Relaxed structures from a DFT study of the gas-phase oxidative addition Ru(acac)2(CO) + NH3 → RuH(acac)2(NH2)(CO); acac: acetylacetonate

They can include metastable forms and fragments. Learned potentials proposed many of the starting structures.

A free molecule (11 C, 17 H, 1 N, 5 O and 1 Ru atoms, singlet), relaxed in ωB97X-D3(BJ):
35
pbc="F F F"
Ru 0 -0.179 -0.298
C 3.125 2.196 -2.008
H 3.108 3.038 -2.711
H 3.739 1.38 -2.417
H 3.595 2.519 -1.066
C 1.743 1.672 -1.697
O 1.735 0.613 -0.993
C 0.623 2.373 -2.183
H 0.833 3.263 -2.776
C -0.737 2.091 -1.948
C -1.785 3.024 -2.507
H -2.536 2.439 -3.058
H -1.358 3.793 -3.163
H -2.302 3.511 -1.665
O -1.211 1.112 -1.291
C -3.092 -1.947 2.111
H -3.692 -2.408 1.311
H -3.598 -1.014 2.402
H -3.049 -2.626 2.972
C -1.724 -1.615 1.564
O -1.74 -0.79 0.596
C -0.592 -2.22 2.146
H -0.792 -2.907 2.967
C 0.765 -2.037 1.815
C 1.816 -2.781 2.605
H 1.388 -3.366 3.429
H 2.544 -2.059 3.003
H 2.361 -3.453 1.924
O 1.237 -1.295 0.896
C -0.189 -1.81 -1.178
O -0.351 -2.924 -1.459
H 0.058 -0.823 -1.94
N 0.071 1.104 1.15
H -0.806 1.201 1.65
H 0.814 0.923 1.817

The reactants' complex (11 C, 17 H, 1 N, 5 O and 1 Ru atoms, singlet), relaxed in ωB97X-D3(BJ):
35
pbc="F F F"
Ru -1.009 -0.146 -0.747
C 1.518 -3.394 -2.096
H 0.754 -4.024 -2.577
H 2.257 -4.032 -1.594
H 2.015 -2.819 -2.892
C 0.843 -2.425 -1.15
O -0.077 -1.732 -1.677
C 1.273 -2.381 0.194
H 2.091 -3.046 0.47
C 0.719 -1.593 1.218
C 1.28 -1.711 2.619
H 1.723 -0.743 2.9
H 2.041 -2.497 2.709
H 0.458 -1.908 3.324
O -0.238 -0.767 1.095
C -2.133 3.318 1.55
H -3.061 3.587 1.022
H -1.588 4.232 1.817
H -2.421 2.784 2.469
C -1.319 2.387 0.679
O -1.924 1.321 0.343
C -0.009 2.76 0.327
H 0.337 3.722 0.707
C 0.918 2.025 -0.443
C 2.29 2.613 -0.687
H 2.442 3.567 -0.166
H 2.426 2.764 -1.769
H 3.052 1.889 -0.36
O 0.734 0.891 -0.977
C -1.702 0.464 -2.33
O -2.138 0.854 -3.323
N -2.683 -1.343 -0.252
H -3.498 -0.76 -0.086
H -2.918 -2.051 -0.94
H -2.451 -1.807 0.622

The reactants' complex (11 C, 17 H, 1 N, 5 O and 1 Ru atoms, singlet), relaxed in ωB97X-D3(BJ):
35
pbc="F F F"
Ru 0.945 0.811 0.09
C -1.325 -1.813 -2.554
H -2.26 -1.741 -1.978
H -1.179 -2.85 -2.885
H -1.434 -1.158 -3.433
C -0.188 -1.306 -1.693
O -0.295 -0.093 -1.329
C 0.87 -2.177 -1.38
H 0.809 -3.191 -1.776
C 2.025 -1.854 -0.635
C 3.093 -2.911 -0.456
H 4.068 -2.498 -0.756
H 2.887 -3.823 -1.031
H 3.16 -3.164 0.614
O 2.287 -0.745 -0.082
C -2.437 3.426 0.602
H -1.897 4.356 0.834
H -3.331 3.356 1.235
H -2.743 3.476 -0.454
C -1.502 2.251 0.786
O -0.443 2.311 0.085
C -1.865 1.226 1.678
H -2.815 1.354 2.197
C -1.156 0.039 1.962
C -1.751 -0.947 2.943
H -2.737 -0.636 3.312
H -1.062 -1.062 3.795
H -1.833 -1.93 2.456
O -0.04 -0.315 1.478
C 1.978 1.648 1.351
O 2.623 2.177 2.148
N 1.803 1.82 -1.561
H 1.542 2.802 -1.538
H 2.813 1.749 -1.633
H 1.391 1.41 -2.395
